Relaxed structures from a DFT study of the gas-phase reaction Hf(CH3)2Cp2 + cyclo[NHSiH2NHSiH2] → Hf(NHSiH2NHSiH2CH3)(CH3)Cp2; second reactant: a molecular model of a silazane ring of two Si, surface modeled: silicon nitride

They can include metastable forms and fragments. Learned potentials proposed many of the starting structures.

A free molecule (12 C, 22 H, 1 Hf, 2 N and 2 Si atoms, singlet), relaxed in ωB97X-D3(BJ):
39
pbc="F F F"
Hf 0.511 -0.671 0.681
C 0.112 -1.488 2.755
H 0.894 -2.163 3.144
H 0.009 -0.662 3.48
H -0.838 -2.05 2.769
C -1.068 3.49 -1.569
H -0.846 3.352 -0.5
H -1.946 4.15 -1.649
H -0.211 4.001 -2.035
Si -1.404 1.853 -2.408
H -0.141 1.062 -2.421
H -1.781 2.104 -3.83
N -2.706 0.968 -1.704
H -3.531 0.84 -2.272
Si -2.743 0.475 -0.043
H -3.309 -0.901 0.017
H -3.65 1.355 0.754
N -1.157 0.58 0.578
H -1.029 1.433 1.11
C -0.654 -1.809 -1.248
H -1.42 -1.255 -1.788
C -0.854 -2.635 -0.118
H -1.806 -2.821 0.378
C 0.406 -3.157 0.275
H 0.587 -3.821 1.119
C 1.385 -2.644 -0.607
H 2.452 -2.859 -0.575
C 0.732 -1.795 -1.542
H 1.201 -1.251 -2.36
C 2.396 0.26 2.101
H 2.491 -0.082 3.13
C 1.639 1.372 1.661
H 1.05 2.032 2.298
C 1.779 1.47 0.252
H 1.309 2.211 -0.393
C 2.609 0.409 -0.178
H 2.911 0.214 -1.206
C 2.988 -0.343 0.968
H 3.633 -1.222 0.977
